Relaxed point defects in MgZn3O4 (P-4m2)

Each is one defect in a periodic cell, named by the atoms that it adds and removes. Nearby atoms may have rearranged, and its site needn't be the most stable one. Unless it was free, the lattice is the bulk crystal's, which may come from another functional.

O in place of one Zn atom (Mg9O37Zn26, charge -1, atomic moments summing to 0.9 μB), loosely relaxed in r2SCAN:
72
Lattice="0 -9.6903 0 -3.2301 -3.2301 9.048 -9.6903 3.2301 0" pbc="T T T"
Mg -0.018 -9.684 0.022
Mg -6.515 -6.493 0.012
Mg -3.254 -6.471 0.016
Mg -0.013 -6.475 0.02
Mg -6.51 -3.205 0.017
Mg -3.261 -3.231 0.01
Mg -0.02 -3.23 -0.001
Mg -6.475 0 0.005
Mg -3.244 0.006 0.021
O -5.916 -4.851 0.942
O -9.98 -4.849 0.962
O -3.317 -8.075 1.135
O -3.171 -4.845 1.128
O -9.675 -1.604 1.097
O -6.454 -1.605 1.112
O -3.254 -1.62 1.126
O -9.723 1.6 1.107
O -6.496 1.603 1.116
O -7.372 -4.837 1.238
Zn -4.903 -8.078 2.28
Zn -1.635 -8.086 2.266
Zn -8.115 -8.046 2.264
Zn -1.549 -4.86 2.274
Zn -8.073 -1.645 2.261
Zn -4.864 -1.609 2.277
Zn -1.629 -1.613 2.267
Zn -4.613 -4.845 2.45
O -1.665 -9.703 3.418
O -4.85 -6.48 3.446
O -1.643 -6.462 3.415
O -4.823 -3.204 3.444
O -1.62 -3.235 3.407
O -8.087 -0.001 3.383
O -4.876 -0.002 3.418
O -8.108 -6.593 3.483
O -8.068 -3.096 3.485
Zn -9.701 -6.444 4.504
Zn -6.526 -6.442 4.512
Zn -9.669 -3.263 4.489
Zn -6.491 -3.24 4.528
Zn -9.677 0.001 4.539
Zn -3.262 -9.693 4.551
Zn -3.221 -6.479 4.569
Zn -3.204 -3.207 4.582
Zn -6.502 0 4.551
O -3.253 -11.294 5.699
O -9.719 -8.078 5.679
O -6.474 -8.072 5.679
O -3.249 -8.082 5.687
O -9.72 -4.845 5.671
O -6.47 -4.849 5.669
O -3.25 -4.849 5.67
O -9.72 -1.625 5.661
O -6.458 -1.61 5.69
Zn -11.32 -8.073 6.814
Zn -8.095 -8.074 6.807
Zn -4.874 -8.068 6.808
Zn -4.871 -4.853 6.802
Zn -11.319 -4.843 6.802
Zn -8.094 -4.839 6.788
Zn -11.32 -1.621 6.793
Zn -8.097 -1.625 6.785
Zn -4.867 -11.306 6.851
O -8.106 -9.708 7.935
O -4.879 -9.661 7.939
O -11.325 -6.448 7.931
O -8.103 -6.441 7.936
O -4.878 -3.261 7.935
O -11.322 -3.228 7.946
O -8.091 -3.232 7.947
O -11.334 -0.015 7.927
O -4.871 -6.457 7.953

O in place of one Zn atom (Mg9O37Zn26, charge -3, atomic moments summing to 0.9 μB), relaxed in r2SCAN:
72
Lattice="0 -9.6903 0 -3.2301 -3.2301 9.048 -9.6903 3.2301 0" pbc="T T T"
Mg -3.281 -6.471 0.036
Mg -0.051 -6.449 0.047
Mg -3.389 -3.336 0.034
Mg -0.057 -3.203 0.006
Mg -0.053 -9.66 0.062
Mg -6.476 -6.321 0.23
O -5.651 -4.6 0.56
O -9.966 -4.821 0.996
O -6.444 -1.569 1.036
O -3.318 -8.121 1.106
O -3.262 -1.657 1.094
O -9.678 -1.574 1.093
O -6.458 1.545 1.069
O -9.744 1.621 1.114
O -3.095 -4.905 1.176
Zn -8.063 -7.957 2.211
O -6.884 -5.702 2.173
Zn -8.05 -1.625 2.214
Zn -4.879 -1.639 2.236
Zn -4.905 -8.076 2.276
Zn -1.659 -8.065 2.268
Zn -4.933 -4.929 2.298
Zn -1.552 -4.849 2.306
Zn -1.649 -1.615 2.266
O -8.09 -0.004 3.332
O -1.753 -9.698 3.422
O -1.607 -6.464 3.443
O -4.782 -3.238 3.378
O -1.605 -3.209 3.431
O -4.901 -0.04 3.392
O -4.705 -6.545 3.482
O -8.066 -3.048 3.466
O -8.3 -6.916 3.763
Zn -6.559 -6.352 4.234
Zn -6.448 -3.191 4.424
Zn -6.54 -9.646 4.523
Zn -9.638 -3.202 4.484
Zn -9.634 0.073 4.523
Zn -3.342 -9.706 4.576
Zn -9.879 -6.463 4.625
Zn -3.166 -6.457 4.617
Zn -3.224 -3.233 4.556
O -6.401 -4.823 5.528
O -6.475 -8.052 5.647
O -3.267 -11.318 5.72
O -3.268 -8.099 5.717
O -9.778 -4.791 5.67
O -3.213 -4.825 5.731
O -9.73 -1.571 5.668
O -6.436 -1.596 5.651
O -9.809 -8.111 5.786
Zn -8.03 -4.759 6.596
Zn -8.098 -8.071 6.802
Zn -4.933 -8.057 6.803
Zn -4.903 -4.886 6.781
Zn -11.36 -4.809 6.825
Zn -8.078 -1.585 6.751
Zn -4.893 -11.302 6.86
Zn -11.376 -8.091 6.913
Zn -11.277 -1.526 6.861
O -8.026 -6.308 7.719
O -8.089 -9.735 7.913
O -4.894 -9.663 7.943
O -4.884 -3.276 7.927
O -11.354 -3.192 7.945
O -8.077 -3.23 7.866
O -4.924 -6.459 7.977
O -11.359 -6.415 7.964
O -11.316 -9.669 8.074
Mg -9.642 -6.316 8.874
Mg -6.499 -3.263 9.037
Mg -9.69 -3.204 8.974

Mg in place of one O atom (Mg10O35Zn27, charge +2), relaxed in r2SCAN:
72
Lattice="0 -9.6903 0 -3.2301 -3.2301 9.048 -9.6903 3.2301 0" pbc="T T T"
Mg -6.401 -3.246 0.006
Mg -9.681 3.207 0
Mg -9.694 -3.261 0.066
Mg -0.06 -3.195 0.092
O -3.248 -8.101 1.065
O -9.657 -4.88 1.132
O -6.407 -4.853 1.094
O -3.186 -4.843 1.12
O -9.69 -1.626 1.143
O -6.427 -1.608 1.068
O -3.208 -1.606 1.134
O -6.423 1.609 1.086
O -9.71 1.645 1.178
Zn -1.631 -8.132 2.073
Zn -4.845 -8.079 2.239
Zn -8.01 -4.857 2.222
Zn -4.819 -4.828 2.233
Zn -8.017 -1.573 2.194
Zn -4.846 -1.635 2.237
Zn -8.027 1.58 2.197
Zn -1.609 -4.849 2.29
Zn -1.628 -1.589 2.303
O -7.965 -6.487 3.33
O -7.957 -3.213 3.317
O -4.821 -6.462 3.364
O -4.799 -3.233 3.392
O -1.607 -3.23 3.418
O -8.072 -0.002 3.386
O -4.868 -0.004 3.372
O -1.568 -9.616 3.522
O -1.549 -6.549 3.486
Zn -3.379 -9.837 4.548
Zn -6.403 -6.46 4.541
Zn -3.337 -6.302 4.538
Zn -6.383 -3.242 4.542
Zn -9.402 -2.978 4.491
Zn -9.675 0.012 4.516
Zn -6.479 -0.008 4.535
Zn -9.381 -6.659 4.561
Zn -3.219 -3.226 4.55
Mg -11.092 -4.845 4.681
O -3.084 -8.071 5.65
O -3.209 -11.33 5.72
O -9.641 -8.127 5.723
O -6.394 -8.081 5.658
O -6.521 -4.853 5.657
O -3.255 -4.813 5.72
O -9.687 -1.567 5.704
O -6.439 -1.62 5.658
Zn -8.298 -4.863 6.614
Zn -4.854 -11.315 6.836
Zn -11.276 -8.103 6.829
Zn -7.986 -8.082 6.844
Zn -4.815 -8.07 6.821
Zn -4.925 -4.832 6.819
Zn -11.319 -1.595 6.821
Zn -8.03 -1.614 6.825
Zn -11.415 -4.838 7.192
O -8.106 -3.292 7.848
O -8.036 -9.697 7.946
O -4.8 -9.68 7.948
O -4.831 -6.46 7.938
O -8.067 -6.415 7.884
O -11.288 -9.697 7.966
O -11.299 -6.516 8.018
O -11.345 -3.165 8.036
O -4.851 -3.233 7.961
Mg -9.658 -9.694 9.041
Mg -6.436 -9.679 9.043
Mg -6.461 -6.444 9.039
Mg -6.504 -3.275 8.997
Mg -9.652 -3.218 9.035

Mg in place of one O atom (Mg10O35Zn27, charge +4), relaxed in r2SCAN:
72
Lattice="0 -9.6903 0 -3.2301 -3.2301 9.048 -9.6903 3.2301 0" pbc="T T T"
Mg -6.388 -3.263 0.003
Mg -3.171 -3.283 0.011
Mg -9.672 0.009 0.032
Mg -3.188 -0.003 0.015
Mg -6.392 -6.48 0.057
Mg -9.727 -6.446 0.132
Mg -9.748 -3.329 0.201
O -6.354 -1.603 1.01
O -6.491 1.514 1.017
O -3.201 -8.089 1.133
O -6.422 -4.854 1.092
O -3.184 -4.902 1.104
O -3.188 -1.648 1.073
O -9.661 1.582 1.149
O -9.645 -1.623 1.162
O -9.728 -4.888 1.296
Zn -7.9 -1.524 2.125
Zn -4.886 -8.195 2.154
Zn -8.001 -4.92 2.225
Zn -4.833 -4.802 2.185
Zn -1.631 -4.796 2.234
Zn -1.623 -1.667 2.23
Zn -4.785 -1.629 2.226
Zn -8.016 1.534 2.233
Zn -1.67 -8.106 2.355
O -5.036 -6.51 3.197
O -7.836 -3.225 3.25
O -1.638 -9.741 3.438
O -8.088 -6.511 3.389
O -4.739 -3.25 3.373
O -1.565 -3.257 3.432
O -8.076 -0.062 3.436
O -4.832 -0.027 3.386
O -1.597 -6.471 3.59
Zn -9.446 -2.736 3.941
Zn -9.693 -6.869 4.298
Zn -3.578 -6.366 4.287
Zn -3.262 -9.718 4.526
Zn -6.505 -6.515 4.516
Zn -6.321 -3.222 4.521
Zn -3.187 -3.207 4.54
Zn -6.424 -0.045 4.529
Zn -9.669 -0.04 4.569
O -6.444 -8.108 5.644
O -3.093 -7.948 5.578
O -3.08 -4.959 5.638
O -6.329 -4.88 5.603
Mg -11.293 -3.261 5.641
O -3.207 -11.302 5.692
O -9.691 -8.135 5.727
O -9.802 -1.82 5.67
O -6.436 -1.645 5.669
Zn -4.831 -11.312 6.826
Zn -8.032 -8.15 6.813
Zn -11.321 -8.07 6.83
Zn -4.912 -8.065 6.802
Zn -4.733 -4.848 6.816
Zn -8.05 -1.656 6.76
Zn -7.654 -4.899 6.959
Zn -11.344 -1.293 6.976
Zn -11.911 -5.138 7.207
O -11.314 -3.298 7.712
O -8.064 -9.765 7.919
O -4.757 -9.662 7.94
O -8.023 -6.501 7.902
O -4.786 -6.477 7.924
O -8.022 -3.278 7.867
O -4.794 -3.25 7.944
O -11.308 -9.563 8.117
O -11.337 -6.586 8.126
Mg -9.666 -3.279 8.906
Mg -6.433 -9.737 9.027

Mg in place of one O atom (Mg10O35Zn27, charge +3, atomic moments summing to 0.5 μB), relaxed in r2SCAN:
72
Lattice="0 -9.6903 0 -3.2301 -3.2301 9.048 -9.6903 3.2301 0" pbc="T T T"
Mg -6.419 -3.245 0
Mg -3.209 -3.241 0.024
Mg -9.672 3.211 0.013
Mg -9.709 -3.27 0.08
Mg -0.063 -3.182 0.119
O -3.24 -8.082 1.082
O -9.656 -4.88 1.146
O -3.191 -4.86 1.132
O -6.42 -4.848 1.09
O -6.427 -1.606 1.055
O -3.209 -1.61 1.128
O -6.42 1.61 1.078
O -9.691 -1.628 1.155
O -9.706 1.656 1.205
Zn -1.627 -8.113 2.077
Zn -4.845 -8.075 2.234
Zn -8.007 -4.857 2.222
Zn -4.836 -4.828 2.227
Zn -8.002 -1.562 2.182
Zn -4.851 -1.629 2.229
Zn -8.001 1.561 2.185
Zn -1.626 -4.845 2.278
Zn -1.646 -1.621 2.286
O -7.972 -6.484 3.332
O -7.952 -3.216 3.32
O -4.837 -6.461 3.351
O -4.794 -3.228 3.373
O -1.603 -3.238 3.425
O -8.094 -0.004 3.401
O -4.879 0 3.363
O -1.58 -9.614 3.52
O -1.545 -6.559 3.499
Zn -9.489 -6.9 4.316
Zn -9.462 -2.814 4.326
Zn -6.408 -6.473 4.529
Zn -3.36 -6.301 4.519
Zn -6.366 -3.221 4.526
Zn -3.232 -3.224 4.544
Zn -9.691 -0.003 4.549
Zn -6.481 -0.011 4.533
Zn -3.407 -9.829 4.551
Mg -11.072 -4.852 4.702
O -3.091 -8.063 5.634
O -6.441 -4.85 5.635
O -3.222 -11.328 5.706
O -9.671 -8.11 5.727
O -6.416 -8.079 5.653
O -3.226 -4.818 5.699
O -9.685 -1.591 5.722
O -6.438 -1.62 5.659
Zn -4.854 -11.317 6.839
Zn -11.313 -8.098 6.834
Zn -8.008 -8.093 6.823
Zn -4.851 -8.073 6.818
Zn -7.929 -4.86 6.85
Zn -4.844 -4.834 6.834
Zn -11.32 -1.586 6.831
Zn -8.021 -1.595 6.821
Zn -11.587 -4.824 7.243
O -8.043 -9.688 7.942
O -4.802 -9.677 7.945
O -8.049 -6.453 7.92
O -4.823 -6.468 7.945
O -8.074 -3.251 7.89
O -11.291 -9.69 7.965
O -11.315 -6.502 8.008
O -11.354 -3.157 8.042
O -4.839 -3.234 7.967
Mg -9.66 -9.689 9.039
Mg -6.442 -9.68 9.04
Mg -9.656 -3.215 9.029
Mg -6.467 -3.247 9.039

Zn in place of one O atom (Mg9O35Zn28, charge +2), relaxed in r2SCAN:
72
Lattice="0 -9.6903 0 -3.2301 -3.2301 9.048 -9.6903 3.2301 0" pbc="T T T"
Mg -0.023 -6.478 0.042
Mg -6.442 -3.249 0.004
Mg -0.063 -3.2 0.065
O -3.256 -8.086 1.062
O -9.684 -4.865 1.117
O -6.452 -4.85 1.097
O -3.216 -4.845 1.111
O -9.711 -1.621 1.132
O -6.446 -1.61 1.061
O -3.227 -1.609 1.109
O -6.444 1.617 1.079
O -9.727 1.642 1.158
Zn -1.644 -8.097 2.103
Zn -4.853 -8.069 2.226
Zn -8.057 -4.847 2.229
Zn -4.851 -4.831 2.225
Zn -8.041 -1.577 2.189
Zn -4.857 -1.626 2.225
Zn -8.046 1.581 2.186
Zn -1.633 -4.848 2.268
Zn -1.648 -1.616 2.273
O -8.004 -6.484 3.334
O -8 -3.207 3.33
O -4.847 -6.456 3.353
O -4.824 -3.229 3.374
O -1.625 -3.235 3.405
O -8.092 0 3.376
O -4.89 0.001 3.351
O -1.62 -9.621 3.473
O -1.596 -6.543 3.453
Zn -3.38 -9.795 4.523
Zn -9.495 -6.72 4.457
Zn -6.424 -6.468 4.517
Zn -3.335 -6.34 4.521
Zn -6.409 -3.219 4.518
Zn -3.243 -3.228 4.534
Zn -9.483 -3 4.473
Zn -9.695 -0.005 4.51
Zn -6.488 -0.004 4.516
Zn -10.923 -4.853 4.794
O -6.432 -8.077 5.648
O -3.14 -8.071 5.607
O -6.497 -4.846 5.636
O -6.455 -1.613 5.647
O -9.681 -8.124 5.705
O -3.246 -4.823 5.692
O -9.689 -1.577 5.701
O -3.239 -1.628 5.683
Zn -4.865 -11.309 6.816
Zn -11.324 -8.086 6.812
Zn -8.03 -8.097 6.812
Zn -4.843 -8.073 6.801
Zn -8.084 -4.856 6.763
Zn -4.878 -4.832 6.81
Zn -11.323 -1.595 6.817
Zn -8.036 -1.591 6.811
Zn -11.412 -4.827 7.109
O -11.312 -9.686 7.949
O -8.064 -9.687 7.944
O -4.827 -9.677 7.932
O -4.85 -6.462 7.926
O -8.088 -6.441 7.895
O -8.107 -3.26 7.872
O -4.863 -3.23 7.945
O -11.32 -6.493 7.992
O -11.351 -3.175 8.017
Mg -9.688 -9.686 9.036
Mg -6.456 -9.678 9.035
Mg -6.469 -6.458 9.041
Mg -6.493 -3.25 9.015
Mg -9.676 -3.214 9.038
Mg -3.238 -3.242 9.042

Zn in place of one O atom (Mg9O35Zn28, charge +4), relaxed in r2SCAN:
72
Lattice="0 -9.6903 0 -3.2301 -3.2301 9.048 -9.6903 3.2301 0" pbc="T T T"
Mg -3.223 -3.253 0.031
Mg -3.246 -0.002 0.007
Mg -9.676 3.209 0.005
Mg -9.704 -3.265 0.061
Mg -0.048 -3.174 0.1
O -3.261 -8.071 1.083
O -9.649 -4.875 1.129
O -3.204 -4.867 1.127
O -6.43 -4.842 1.074
O -9.685 -1.622 1.138
O -6.442 -1.612 1.052
O -3.232 -1.614 1.113
O -6.441 1.61 1.072
O -9.713 1.655 1.203
Zn -1.627 -8.098 2.009
Zn -4.864 -8.08 2.226
Zn -8.005 -4.857 2.207
Zn -4.851 -4.828 2.218
Zn -1.624 -4.78 2.219
Zn -1.668 -1.674 2.235
Zn -8.005 -1.561 2.185
Zn -4.868 -1.638 2.221
Zn -8.007 1.567 2.191
O -8.014 -6.464 3.348
O -4.868 -6.464 3.335
O -7.988 -3.232 3.329
O -4.905 -0.004 3.343
O -4.808 -3.233 3.367
O -1.607 -3.234 3.43
O -8.109 -0.002 3.402
O -1.609 -9.629 3.487
O -1.571 -6.531 3.467
Zn -9.557 -6.943 4.245
Zn -9.519 -2.763 4.251
Zn -3.467 -9.866 4.543
Zn -6.431 -6.474 4.517
Zn -3.42 -6.265 4.511
Zn -6.386 -3.211 4.512
Zn -3.248 -3.222 4.536
Zn -6.492 -0.015 4.527
Zn -11.199 -4.844 4.609
Zn -9.694 -0.002 4.562
O -6.438 -8.077 5.641
O -3.141 -8.064 5.619
O -6.419 -4.846 5.619
O -9.691 -8.082 5.714
O -3.225 -4.812 5.697
O -9.697 -1.618 5.709
O -6.449 -1.621 5.654
O -3.24 -1.643 5.707
Zn -11.331 -8.099 6.826
Zn -8.032 -8.098 6.809
Zn -4.822 -4.828 6.845
Zn -11.324 -1.574 6.827
Zn -8.031 -1.59 6.808
Zn -4.874 -1.633 6.842
Zn -4.937 -8.074 6.858
Zn -7.747 -4.848 6.963
Zn -11.679 -4.816 7.212
O -8.063 -9.687 7.927
O -4.815 -9.679 7.946
O -8.054 -6.459 7.912
O -8.083 -3.237 7.897
O -11.3 -9.684 7.955
O -11.316 -6.475 7.961
O -4.832 -6.465 7.952
O -11.35 -3.17 7.999
O -4.854 -3.234 7.976
Mg -9.674 -9.689 9.033
Mg -6.465 -9.682 9.03
Mg -9.666 -6.469 9.03
Mg -9.674 -3.221 9.027
